Relaxed point defects in ReTe2 (P-1)

Each is one defect in a periodic cell, named by the atoms that it adds and removes. Nearby atoms may have rearranged, and its site needn't be the most stable one. Unless it was free, the lattice is the bulk crystal's, which may come from another functional.

One interstitial Mn atom (MnRe16Te32, charge +3, atomic moments summing to 4 μB), loosely relaxed in r2SCAN+rVV10:
49
Lattice="1.7901 -7.8819 -7.2725 -8.8253 -1.6173 -7.014 8.7444 4.664 -7.0189" pbc="T T T"
Te 0.946 -5.947 -16.35
Te -2.723 -5.662 -16.057
Te 0.735 0.627 -15.919
Te -0.834 -2.787 -15.686
Te 6.186 -2.795 -15.704
Te 2.515 -2.58 -15.488
Re -0.626 -5.276 -14.347
Re 2.383 -5.102 -14.286
Re -5.931 -7.628 -14.248
Re -2.928 -7.473 -14.208
Re 4.596 -1.326 -14.164
Re 2.817 1.012 -14.203
Re -2.434 -1.346 -14.091
Re 0.564 -1.184 -14.067
Te -2.587 -3.893 -12.957
Te 4.459 -3.857 -12.955
Te 7.818 -3.651 -12.775
Te 0.877 2.41 -12.785
Te 0.776 -3.654 -12.731
Te -0.822 -7.133 -12.523
Te 2.639 -0.799 -12.353
Te -4.49 -6.785 -12.177
Te 6.053 -0.506 -12.111
Te -0.985 -0.495 -12.04
Mn -2.217 -5.546 -10.722
Te 2.695 -4.332 -9.276
Te -4.345 -4.298 -9.195
Te 6.173 1.925 -9.134
Te -0.926 -3.936 -8.912
Te 2.539 2.22 -8.834
Te 0.976 -1.161 -8.603
Te 0.809 -7.243 -8.547
Te -6.121 -1.194 -8.542
Te 4.304 -0.97 -8.423
Te -2.751 -0.967 -8.336
Re 1.162 -3.641 -7.241
Re 4.144 -3.502 -7.223
Re -1.14 -5.838 -7.122
Re -2.9 -3.48 -7.122
Re 4.621 2.616 -7.109
Re 7.617 2.782 -7.081
Re -0.641 0.254 -7.031
Re 2.364 0.425 -6.977
Te -0.789 -2.26 -5.815
Te -4.525 -2.054 -5.566
Te 2.564 -2.044 -5.629
Te 0.945 -5.472 -5.412
Te 4.437 0.82 -5.256
Te 0.799 1.106 -4.968

One interstitial Mn atom (MnRe16Te32, charge +1, atomic moments summing to 3.8 μB), loosely relaxed in r2SCAN+rVV10:
49
Lattice="1.7901 -7.8819 -7.2725 -8.8253 -1.6173 -7.014 8.7444 4.664 -7.0189" pbc="T T T"
Te 0.931 -5.954 -16.339
Te -2.715 -5.657 -16.05
Te 0.74 0.618 -15.918
Te -0.836 -2.802 -15.679
Te 6.171 -2.797 -15.733
Te 2.513 -2.585 -15.513
Re -0.627 -5.273 -14.325
Re 2.377 -5.097 -14.289
Re -5.928 -7.63 -14.243
Re -2.929 -7.483 -14.211
Re 4.593 -1.329 -14.164
Re 2.808 1.015 -14.198
Re -2.428 -1.35 -14.082
Re 0.568 -1.194 -14.066
Te -2.589 -3.899 -12.933
Te 4.463 -3.859 -12.945
Te 7.816 -3.636 -12.786
Te 0.875 2.415 -12.767
Te 0.779 -3.653 -12.71
Te -0.837 -7.151 -12.509
Te 2.644 -0.808 -12.35
Te -4.484 -6.764 -12.18
Te 6.059 -0.492 -12.123
Te -0.978 -0.476 -12.045
Mn -2.176 -5.55 -10.694
Te 2.693 -4.34 -9.279
Te -4.355 -4.31 -9.193
Te 6.173 1.905 -9.131
Te -0.945 -3.907 -8.938
Te 2.532 2.227 -8.83
Te 0.806 -7.237 -8.57
Te 0.97 -1.178 -8.609
Te -6.122 -1.2 -8.55
Te -2.754 -0.963 -8.357
Te 4.302 -0.966 -8.428
Re 1.19 -3.631 -7.229
Re 4.148 -3.496 -7.233
Re -1.153 -5.845 -7.138
Re -2.908 -3.472 -7.132
Re 4.621 2.618 -7.113
Re 7.62 2.788 -7.092
Re -0.634 0.248 -7.027
Re 2.362 0.421 -6.978
Te -0.784 -2.264 -5.803
Te -4.526 -2.053 -5.555
Te 2.574 -2.04 -5.621
Te 0.941 -5.472 -5.413
Te 4.437 0.821 -5.261
Te 0.801 1.115 -4.969

One interstitial Mn atom (MnRe16Te32, charge -1, atomic moments summing to 3.7 μB), loosely relaxed in r2SCAN+rVV10:
49
Lattice="1.7901 -7.8819 -7.2725 -8.8253 -1.6173 -7.014 8.7444 4.664 -7.0189" pbc="T T T"
Te 0.916 -5.952 -16.379
Te -2.725 -5.326 -16.277
Te 6.189 -2.764 -15.742
Te -0.765 -2.704 -15.7
Te 0.921 0.685 -15.651
Te 2.525 -2.575 -15.429
Re -2.936 -7.174 -14.534
Re -0.685 -5.19 -14.453
Re 2.341 -5.101 -14.283
Re -2.446 -1.326 -14.128
Re 4.64 -1.439 -14.016
Re -1.163 1.151 -14.006
Re 0.576 -1.247 -13.927
Re 2.857 0.824 -13.75
Te -2.634 -3.834 -12.984
Te 4.472 -3.968 -12.923
Te 7.82 -3.661 -12.771
Te -1.006 -7.074 -12.655
Te 0.675 -3.741 -12.685
Te 0.828 2.194 -12.459
Te -4.421 -6.723 -12.389
Te 2.653 -1.133 -12.161
Te 6.221 -0.655 -12.024
Te -1.08 -0.578 -11.978
Te 4.402 2.109 -11.93
Te 2.57 -4.131 -9.428
Te 6.316 2.011 -9.108
Te -4.453 -4.301 -8.913
Te -1.051 -3.994 -8.909
Te -6.131 -0.877 -8.882
Te 2.514 2.307 -8.815
Te 0.836 -7.259 -8.577
Te 0.884 -1.114 -8.628
Te 4.261 -0.814 -8.498
Te -2.826 -1.026 -8.287
Re 2.918 -5.816 -7.468
Re 4.097 -3.32 -7.39
Re 1.1 -3.553 -7.309
Re -1.096 -5.879 -7.118
Re 4.64 2.637 -7.136
Re -0.722 0.275 -7.042
Re 2.304 0.462 -7.006
Re -2.898 -3.549 -6.945
Mn -5.913 -1.265 -6.317
Te -0.792 -2.226 -5.758
Te 2.54 -2.01 -5.674
Te 1.064 -5.45 -5.514
Te 4.412 0.801 -5.315
Te 0.694 1.092 -4.983

One interstitial Mn atom (MnRe16Te32, charge -3), loosely relaxed in r2SCAN+rVV10:
49
Lattice="1.7901 -7.8819 -7.2725 -8.8253 -1.6173 -7.014 8.7444 4.664 -7.0189" pbc="T T T"
Te 0.92 -5.991 -16.343
Te -2.724 -5.479 -16.171
Te 6.18 -2.839 -15.888
Te 0.797 0.609 -15.894
Te -0.828 -2.834 -15.688
Te 2.49 -2.603 -15.545
Re -0.634 -5.243 -14.342
Re 2.376 -5.098 -14.3
Re -5.95 -7.59 -14.245
Re -2.978 -7.322 -14.217
Re 4.609 -1.384 -14.23
Re -2.425 -1.377 -14.117
Re 0.573 -1.21 -14.066
Re 2.843 0.985 -14.135
Te 4.485 -3.885 -13.018
Te -2.603 -3.896 -12.912
Te 7.816 -3.654 -12.856
Te 0.765 -3.669 -12.712
Te 0.911 2.43 -12.744
Te 2.665 -0.916 -12.38
Mn -2.726 -7.936 -12.224
Te -0.604 -6.795 -12.179
Te 6.124 -0.613 -12.181
Te 4.303 2.214 -12.164
Te -0.992 -0.507 -12.056
Te -4.754 -6.608 -12.012
Te 2.677 -4.326 -9.309
Te -4.355 -4.273 -9.17
Te 6.245 1.88 -9.166
Te -0.972 -3.966 -8.989
Te 2.521 2.214 -8.885
Te 0.856 -7.269 -8.602
Te 0.912 -1.157 -8.608
Te 4.294 -0.96 -8.46
Te -6.059 -1.203 -8.423
Te -2.8 -0.916 -8.182
Re 1.122 -3.621 -7.28
Re 4.112 -3.446 -7.262
Re -1.144 -5.896 -7.241
Re 4.635 2.608 -7.191
Re -2.892 -3.518 -7.103
Re 7.654 2.773 -7.099
Re -0.629 0.27 -6.983
Re 2.37 0.428 -7.014
Te -0.813 -2.237 -5.784
Te 2.531 -2.023 -5.661
Te 0.896 -5.466 -5.469
Te 4.447 0.809 -5.314
Te 0.86 1.116 -4.969

One interstitial Mn atom (MnRe16Te32, charge -2, atomic moments summing to 2.9 μB), loosely relaxed in r2SCAN+rVV10:
49
Lattice="1.7901 -7.8819 -7.2725 -8.8253 -1.6173 -7.014 8.7444 4.664 -7.0189" pbc="T T T"
Te 0.9 -5.944 -16.376
Te -2.721 -5.32 -16.269
Te 6.211 -2.766 -15.735
Te -0.758 -2.695 -15.69
Te 0.923 0.705 -15.599
Te 2.531 -2.575 -15.416
Re -2.951 -7.187 -14.552
Re -0.684 -5.184 -14.444
Re 2.344 -5.102 -14.285
Re -2.445 -1.331 -14.115
Re 4.656 -1.451 -14.006
Re 0.584 -1.263 -13.901
Re -1.153 1.135 -13.945
Re 2.865 0.8 -13.733
Te -2.641 -3.842 -12.972
Te 4.482 -3.974 -12.917
Te -1.022 -7.074 -12.659
Te 0.676 -3.753 -12.674
Te 7.829 -3.651 -12.749
Te -4.436 -6.799 -12.418
Te 0.862 2.052 -12.286
Te 2.678 -1.146 -12.135
Te -1.093 -0.627 -11.952
Te 6.232 -0.617 -12.023
Te 4.38 2.223 -12.012
Te 2.57 -4.045 -9.474
Te 6.335 2.02 -9.085
Te -6.128 -0.84 -8.962
Te -4.469 -4.32 -8.914
Te -1.059 -3.996 -8.918
Te 2.535 2.315 -8.811
Te 0.879 -1.094 -8.631
Te 0.875 -7.27 -8.544
Te 4.264 -0.801 -8.5
Te -2.838 -1.027 -8.295
Re 2.952 -5.745 -7.545
Re 4.097 -3.302 -7.392
Re 1.092 -3.529 -7.336
Re -1.084 -5.873 -7.113
Re 4.653 2.638 -7.116
Re -2.907 -3.544 -6.963
Re -0.735 0.28 -7.043
Re 2.303 0.468 -7.002
Mn -6.081 -1.328 -6.456
Te -0.8 -2.225 -5.764
Te 2.534 -2.013 -5.673
Te 1.117 -5.468 -5.567
Te 4.409 0.793 -5.306
Te 0.682 1.092 -4.984

One interstitial Mn atom (MnRe16Te32, atomic moments summing to 4.6 μB), loosely relaxed in r2SCAN+rVV10:
49
Lattice="1.7901 -7.8819 -7.2725 -8.8253 -1.6173 -7.014 8.7444 4.664 -7.0189" pbc="T T T"
Te 0.939 -5.96 -16.343
Te -2.71 -5.654 -16.045
Te 0.739 0.621 -15.912
Te -0.836 -2.806 -15.675
Te 6.174 -2.794 -15.738
Te 2.511 -2.589 -15.501
Re -0.624 -5.274 -14.324
Re 2.377 -5.104 -14.287
Re -5.932 -7.627 -14.248
Re -2.93 -7.482 -14.208
Re 4.594 -1.331 -14.16
Re 2.809 1.019 -14.2
Re -2.431 -1.345 -14.091
Re 0.559 -1.194 -14.061
Te -2.582 -3.89 -12.937
Te 4.461 -3.857 -12.94
Te 7.812 -3.625 -12.783
Te 0.875 2.417 -12.767
Te 0.779 -3.656 -12.703
Te -0.836 -7.173 -12.501
Te 2.644 -0.804 -12.346
Te -4.493 -6.758 -12.175
Te 6.061 -0.484 -12.12
Te -0.99 -0.468 -12.043
Mn -2.154 -5.568 -10.702
Te 2.697 -4.336 -9.287
Te -4.363 -4.323 -9.202
Te 6.165 1.919 -9.131
Te -0.948 -3.903 -8.949
Te 2.533 2.227 -8.827
Te 0.802 -7.232 -8.571
Te 0.968 -1.187 -8.621
Te -6.121 -1.198 -8.55
Te -2.756 -0.962 -8.36
Te 4.3 -0.967 -8.432
Re 1.199 -3.629 -7.229
Re 4.149 -3.492 -7.233
Re -1.155 -5.848 -7.132
Re -2.912 -3.473 -7.136
Re 4.624 2.622 -7.101
Re 7.614 2.797 -7.09
Re -0.623 0.24 -7.037
Re 2.357 0.409 -6.981
Te -0.784 -2.265 -5.809
Te -4.523 -2.049 -5.556
Te 2.572 -2.042 -5.62
Te 0.944 -5.462 -5.406
Te 4.436 0.817 -5.261
Te 0.803 1.104 -4.966

One interstitial Mn atom (MnRe16Te32, charge +2, atomic moments summing to 0.9 μB), loosely relaxed in r2SCAN+rVV10:
49
Lattice="1.7901 -7.8819 -7.2725 -8.8253 -1.6173 -7.014 8.7444 4.664 -7.0189" pbc="T T T"
Te 1.043 -5.986 -16.404
Te -2.858 -5.762 -16.193
Te -0.855 -2.467 -16.031
Te 0.752 0.696 -15.918
Te 6.198 -2.77 -15.722
Te 2.524 -2.58 -15.494
Re -0.806 -5.829 -14.578
Re -5.929 -7.633 -14.217
Re -2.942 -7.509 -14.162
Re 2.319 -5.055 -14.234
Re 4.597 -1.33 -14.153
Re 2.826 1.027 -14.228
Re -2.385 -1.355 -14.136
Re 0.56 -1.178 -14.125
Mn -0.656 -3.779 -13.999
Te 4.464 -3.841 -12.937
Te 0.887 2.41 -12.762
Te -2.741 -3.758 -12.723
Te 7.828 -3.632 -12.746
Te -0.84 -7.219 -12.396
Te 1.069 -3.454 -12.38
Te 2.674 -0.707 -12.343
Te -4.488 -6.809 -12.152
Te -0.965 -0.493 -12.069
Te 6.037 -0.47 -12.107
Te -4.334 -4.345 -9.196
Te 2.695 -4.338 -9.224
Te 6.105 2.006 -9.118
Te -0.939 -4.019 -8.93
Te 2.516 2.275 -8.766
Te -6.129 -1.174 -8.557
Te 0.982 -1.187 -8.57
Te 0.802 -7.225 -8.542
Te -2.736 -0.988 -8.366
Te 4.312 -0.979 -8.42
Re 1.15 -3.643 -7.215
Re 4.172 -3.501 -7.188
Re -1.137 -5.842 -7.093
Re -2.905 -3.473 -7.132
Re 4.601 2.651 -7.077
Re 7.613 2.802 -7.081
Re -0.617 0.226 -6.984
Re 2.376 0.434 -6.945
Te -0.803 -2.273 -5.783
Te -4.534 -2.057 -5.553
Te 2.547 -2.045 -5.601
Te 0.955 -5.475 -5.388
Te 4.446 0.837 -5.244
Te 0.791 1.118 -4.934
